Relaxed structures from a DFT study of these cases:
- Al vacancy in AuAl2 (Fm-3m)
- Au on Al's site in AuAl2 (Fm-3m)
- interstitial Al in AuAl2 (Fm-3m)
- interstitial Au in AuAl2 (Fm-3m)
- Au vacancy in AuAl2 (Fm-3m)
- Al on Au's site in AuAl2 (Fm-3m)

They can include metastable forms and reference structures, such as a clean host or a free molecule. Learned potentials proposed many of the starting structures, and made any amorphous part.

A periodic cell (Al129Au63), relaxed in r2SCAN:
192
Lattice="0 12.0247 12.0247 12.0247 0 12.0247 12.0247 12.0247 0" pbc="T T T"
Al 0 0 0
Au 3.007 3.007 0
Au 6.012 6.012 0
Au 9.018 9.018 0
Al 1.533 1.533 1.533
Al 4.51 4.51 1.504
Al 7.515 7.515 1.504
Al 10.491 10.491 1.533
Au 3.007 0 3.007
Au 0 3.007 3.007
Au 6.014 3.007 3.007
Au 3.007 6.014 3.007
Au 9.018 6.011 3.007
Au 6.011 9.018 3.007
Au 12.025 9.018 3.007
Au 9.018 12.025 3.007
Al 4.51 1.504 4.51
Al 1.504 4.51 4.51
Al 4.509 4.509 4.509
Al 7.515 4.509 4.509
Al 4.509 7.515 4.509
Al 7.515 7.515 4.509
Al 10.52 7.515 4.51
Al 7.515 10.52 4.51
Al 10.521 10.521 4.521
Al 13.529 10.521 4.521
Al 10.521 13.529 4.521
Al 13.529 13.529 4.521
Au 6.012 0 6.012
Au 3.007 3.007 6.014
Au 9.018 3.007 6.011
Au 0 6.012 6.012
Au 6.012 6.012 6.012
Au 12.025 6.012 6.012
Au 3.007 9.018 6.011
Au 9.018 9.018 6.014
Au 15.032 9.018 6.014
Au 6.012 12.025 6.012
Au 12.025 12.025 6.014
Au 9.018 15.032 6.014
Al 7.515 1.504 7.515
Al 4.509 4.509 7.515
Al 7.515 4.509 7.515
Al 10.52 4.51 7.515
Al 1.504 7.515 7.515
Al 4.509 7.515 7.515
Al 7.515 7.515 7.515
Al 10.522 7.516 7.516
Al 13.527 7.516 7.516
Al 4.51 10.52 7.515
Al 7.516 10.522 7.516
Al 10.522 10.522 7.517
Al 13.528 10.522 7.517
Al 16.533 10.522 7.516
Al 7.516 13.527 7.516
Al 10.522 13.528 7.517
Al 13.528 13.528 7.517
Al 16.533 13.527 7.516
Al 10.522 16.533 7.516
Al 13.527 16.533 7.516
Au 9.018 0 9.018
Au 6.011 3.007 9.018
Au 12.025 3.007 9.018
Au 3.007 6.011 9.018
Au 9.018 6.014 9.018
Au 15.032 6.014 9.018
Au 0 9.018 9.018
Au 6.014 9.018 9.018
Au 12.025 9.019 9.019
Au 18.035 9.018 9.018
Au 3.007 12.025 9.018
Au 9.019 12.025 9.019
Au 15.03 12.025 9.019
Au 6.014 15.032 9.018
Au 12.025 15.03 9.019
Au 9.018 18.035 9.018
Al 10.491 1.533 10.491
Al 7.515 4.51 10.52
Al 10.521 4.521 10.521
Al 13.529 4.521 10.521
Al 4.51 7.515 10.52
Al 7.516 7.516 10.522
Al 10.522 7.517 10.522
Al 13.528 7.517 10.522
Al 16.533 7.516 10.522
Al 1.533 10.491 10.491
Al 4.521 10.521 10.521
Al 7.517 10.522 10.522
Al 10.522 10.522 10.522
Al 13.527 10.522 10.522
Al 16.532 10.522 10.522
Al 19.529 10.521 10.521
Al 4.521 13.529 10.521
Al 7.517 13.528 10.522
Al 10.522 13.527 10.522
Al 13.527 13.527 10.522
Al 16.532 13.528 10.522
Al 19.529 13.529 10.521
Al 7.516 16.533 10.522
Al 10.522 16.532 10.522
Al 13.528 16.532 10.522
Al 16.533 16.533 10.522
Al 10.521 19.529 10.521
Al 13.529 19.529 10.521
Au 9.018 3.007 12.025
Au 6.012 6.012 12.025
Au 12.025 6.014 12.025
Au 3.007 9.018 12.025
Au 9.019 9.019 12.025
Au 15.03 9.019 12.025
Au 6.014 12.025 12.025
Au 12.025 12.025 12.025
Au 18.035 12.025 12.025
Au 9.019 15.03 12.025
Au 15.03 15.03 12.025
Au 12.025 18.035 12.025
Al 10.521 4.521 13.529
Al 13.529 4.521 13.529
Al 7.516 7.516 13.527
Al 10.522 7.517 13.528
Al 13.528 7.517 13.528
Al 16.533 7.516 13.527
Al 4.521 10.521 13.529
Al 7.517 10.522 13.528
Al 10.522 10.522 13.527
Al 13.527 10.522 13.527
Al 16.532 10.522 13.528
Al 19.529 10.521 13.529
Al 4.521 13.529 13.529
Al 7.517 13.528 13.528
Al 10.522 13.527 13.527
Al 13.527 13.527 13.527
Al 16.532 13.528 13.528
Al 19.529 13.529 13.529
Al 7.516 16.533 13.527
Al 10.522 16.532 13.528
Al 13.528 16.532 13.528
Al 16.533 16.533 13.527
Al 19.54 16.534 13.529
Al 10.521 19.529 13.529
Al 13.529 19.529 13.529
Al 16.534 19.54 13.529
Al 22.516 13.558 13.558
Al 13.558 22.516 13.558
Au 9.018 6.014 15.032
Au 6.014 9.018 15.032
Au 12.025 9.019 15.03
Au 9.019 12.025 15.03
Au 15.03 12.025 15.03
Au 12.025 15.03 15.03
Au 18.035 15.032 15.032
Au 15.032 18.035 15.032
Al 10.522 7.516 16.533
Al 13.527 7.516 16.533
Al 7.516 10.522 16.533
Al 10.522 10.522 16.532
Al 13.528 10.522 16.532
Al 16.533 10.522 16.533
Al 7.516 13.527 16.533
Al 10.522 13.528 16.532
Al 13.528 13.528 16.532
Al 16.533 13.527 16.533
Al 19.54 13.529 16.534
Al 10.522 16.533 16.533
Al 13.527 16.533 16.533
Al 16.534 16.534 16.534
Al 19.54 16.534 16.534
Al 22.545 16.534 16.534
Al 13.529 19.54 16.534
Al 16.534 19.54 16.534
Al 19.54 19.54 16.534
Al 16.534 22.545 16.534
Au 9.018 9.018 18.035
Au 12.025 12.025 18.035
Au 15.032 15.032 18.035
Au 18.037 18.037 18.037
Al 10.521 10.521 19.529
Al 13.529 10.521 19.529
Al 10.521 13.529 19.529
Al 13.529 13.529 19.529
Al 16.534 13.529 19.54
Al 13.529 16.534 19.54
Al 16.534 16.534 19.54
Al 19.54 16.534 19.54
Al 16.534 19.54 19.54
Al 19.54 19.54 19.54
Al 22.545 19.54 19.54
Al 19.54 22.545 19.54
Al 13.558 13.558 22.516
Al 16.534 16.534 22.545
Al 19.54 19.54 22.545
Al 22.516 22.516 22.516

A periodic cell (Al127Au65), relaxed in r2SCAN:
192
Lattice="0 12.0247 12.0247 12.0247 0 12.0247 12.0247 12.0247 0" pbc="T T T"
Au 6.024 6.024 -0.001
Au 9.007 9.007 -0.001
Au 1.503 1.503 1.503
Al 4.53 4.53 1.509
Al 7.515 7.515 1.514
Al 10.5 10.5 1.509
Au 6.002 3 3
Au 3 6.002 3
Au 9.02 6.011 3.008
Au 6.011 9.02 3.008
Au 12.031 9.029 3
Au 9.029 12.031 3
Al 13.528 13.528 4.432
Al 4.53 1.509 4.53
Al 1.509 4.53 4.53
Al 4.509 4.509 4.509
Al 7.514 4.507 4.507
Al 4.507 7.514 4.507
Al 7.515 7.515 4.509
Al 10.524 7.517 4.507
Al 7.517 10.524 4.507
Al 10.522 10.522 4.509
Al 13.522 10.5 4.53
Al 10.5 13.522 4.53
Au 6.024 -0.001 6.024
Au 3 3 6.002
Au 9.02 3.008 6.011
Au -0.001 6.024 6.024
Au 6.011 6.011 6.011
Au 12.022 6.011 6.011
Au 3.008 9.02 6.011
Au 9.02 9.02 6.011
Au 15.032 9.007 6.024
Au 6.011 12.022 6.011
Au 12.031 12.031 6.002
Au 9.007 15.032 6.024
Al 7.515 1.514 7.515
Al 4.507 4.507 7.514
Al 7.515 4.509 7.515
Al 10.524 4.507 7.517
Al 1.514 7.515 7.515
Al 4.509 7.515 7.515
Al 7.515 7.515 7.515
Al 10.522 7.515 7.515
Al 13.517 7.515 7.515
Al 4.507 10.524 7.517
Al 7.515 10.522 7.515
Al 10.524 10.524 7.514
Al 13.527 10.523 7.517
Al 16.533 10.523 7.525
Al 7.515 13.517 7.515
Al 10.523 13.527 7.517
Al 13.528 13.528 7.508
Al 16.533 13.528 7.517
Al 10.523 16.533 7.525
Al 13.528 16.533 7.517
Au 9.007 -0.001 9.007
Au 6.011 3.008 9.02
Au 12.031 3 9.029
Au 3.008 6.011 9.02
Au 9.02 6.011 9.02
Au 15.032 6.024 9.007
Au -0.001 9.007 9.007
Au 6.011 9.02 9.02
Au 12.022 9.02 9.02
Au 18.037 9.019 9.019
Au 3 12.031 9.029
Au 9.02 12.022 9.02
Au 15.03 12.026 9.019
Au 6.024 15.032 9.007
Au 12.026 15.03 9.019
Au 9.019 18.037 9.019
Al 10.5 1.509 10.5
Al 7.517 4.507 10.524
Al 10.522 4.509 10.522
Al 13.522 4.53 10.5
Al 4.507 7.517 10.524
Al 7.515 7.515 10.522
Al 10.524 7.514 10.524
Al 13.527 7.517 10.523
Al 16.533 7.525 10.523
Al 1.509 10.5 10.5
Al 4.509 10.522 10.522
Al 7.514 10.524 10.524
Al 10.523 10.523 10.523
Al 13.526 10.521 10.521
Al 16.533 10.523 10.523
Al 19.531 10.523 10.523
Al 4.53 13.522 10.5
Al 7.517 13.527 10.523
Al 10.521 13.526 10.521
Al 13.528 13.528 10.521
Al 16.534 13.53 10.521
Al 19.539 13.528 10.523
Al 7.525 16.533 10.523
Al 10.523 16.533 10.523
Al 13.53 16.534 10.521
Al 16.533 16.533 10.523
Al 10.523 19.531 10.523
Al 13.528 19.539 10.523
Au 9.029 3 12.031
Au 6.011 6.011 12.022
Au 12.031 6.002 12.031
Au 3 9.029 12.031
Au 9.02 9.02 12.022
Au 15.03 9.019 12.026
Au 6.002 12.031 12.031
Au 12.025 12.025 12.025
Au 18.037 12.026 12.026
Au 9.019 15.03 12.026
Au 15.031 15.031 12.025
Au 12.026 18.037 12.026
Al 13.528 4.432 13.528
Al 10.5 4.53 13.522
Al 7.515 7.515 13.517
Al 10.523 7.517 13.527
Al 13.528 7.508 13.528
Al 16.533 7.517 13.528
Al 4.53 10.5 13.522
Al 7.517 10.523 13.527
Al 10.521 10.521 13.526
Al 13.528 10.521 13.528
Al 16.534 10.521 13.53
Al 19.539 10.523 13.528
Al 4.432 13.528 13.528
Al 7.508 13.528 13.528
Al 10.521 13.528 13.528
Al 13.528 13.528 13.528
Al 16.535 13.528 13.528
Al 19.548 13.528 13.528
Al 22.624 13.528 13.528
Al 7.517 16.533 13.528
Al 10.521 16.534 13.53
Al 13.528 16.535 13.528
Al 16.534 16.534 13.526
Al 19.539 16.533 13.527
Al 10.523 19.539 13.528
Al 13.528 19.548 13.528
Al 16.533 19.539 13.527
Al 13.528 22.624 13.528
Au 9.007 6.024 15.032
Au 6.024 9.007 15.032
Au 12.026 9.019 15.03
Au 9.019 12.026 15.03
Au 15.031 12.025 15.031
Au 12.025 15.031 15.031
Au 18.037 15.03 15.03
Au 15.03 18.037 15.03
Au 23.954 15.127 15.127
Au 15.127 23.954 15.127
Al 10.523 7.525 16.533
Al 13.528 7.517 16.533
Al 7.525 10.523 16.533
Al 10.523 10.523 16.533
Al 13.53 10.521 16.534
Al 16.533 10.523 16.533
Al 7.517 13.528 16.533
Al 10.521 13.53 16.534
Al 13.528 13.528 16.535
Al 16.534 13.526 16.534
Al 19.539 13.527 16.533
Al 10.523 16.533 16.533
Al 13.526 16.534 16.534
Al 16.533 16.533 16.533
Al 19.531 16.533 16.533
Al 13.527 19.539 16.533
Al 16.533 19.531 16.533
Al 19.54 19.54 16.542
Al 22.498 16.582 16.582
Al 16.582 22.498 16.582
Au 9.019 9.019 18.037
Au 12.026 12.026 18.037
Au 15.03 15.03 18.037
Au 18.037 18.037 18.037
Al 10.523 10.523 19.531
Al 13.528 10.523 19.539
Al 10.523 13.528 19.539
Al 13.528 13.528 19.548
Al 16.533 13.527 19.539
Al 13.527 16.533 19.539
Al 16.533 16.533 19.531
Al 19.54 16.542 19.54
Al 16.542 19.54 19.54
Al 19.54 19.54 19.54
Al 22.538 19.54 19.54
Al 19.54 22.538 19.54
Al 16.582 16.582 22.498
Al 19.54 19.54 22.538
Al 22.498 22.498 22.498
Al 13.528 13.528 22.624
Au 15.127 15.127 23.954
Au 23.954 23.954 23.954
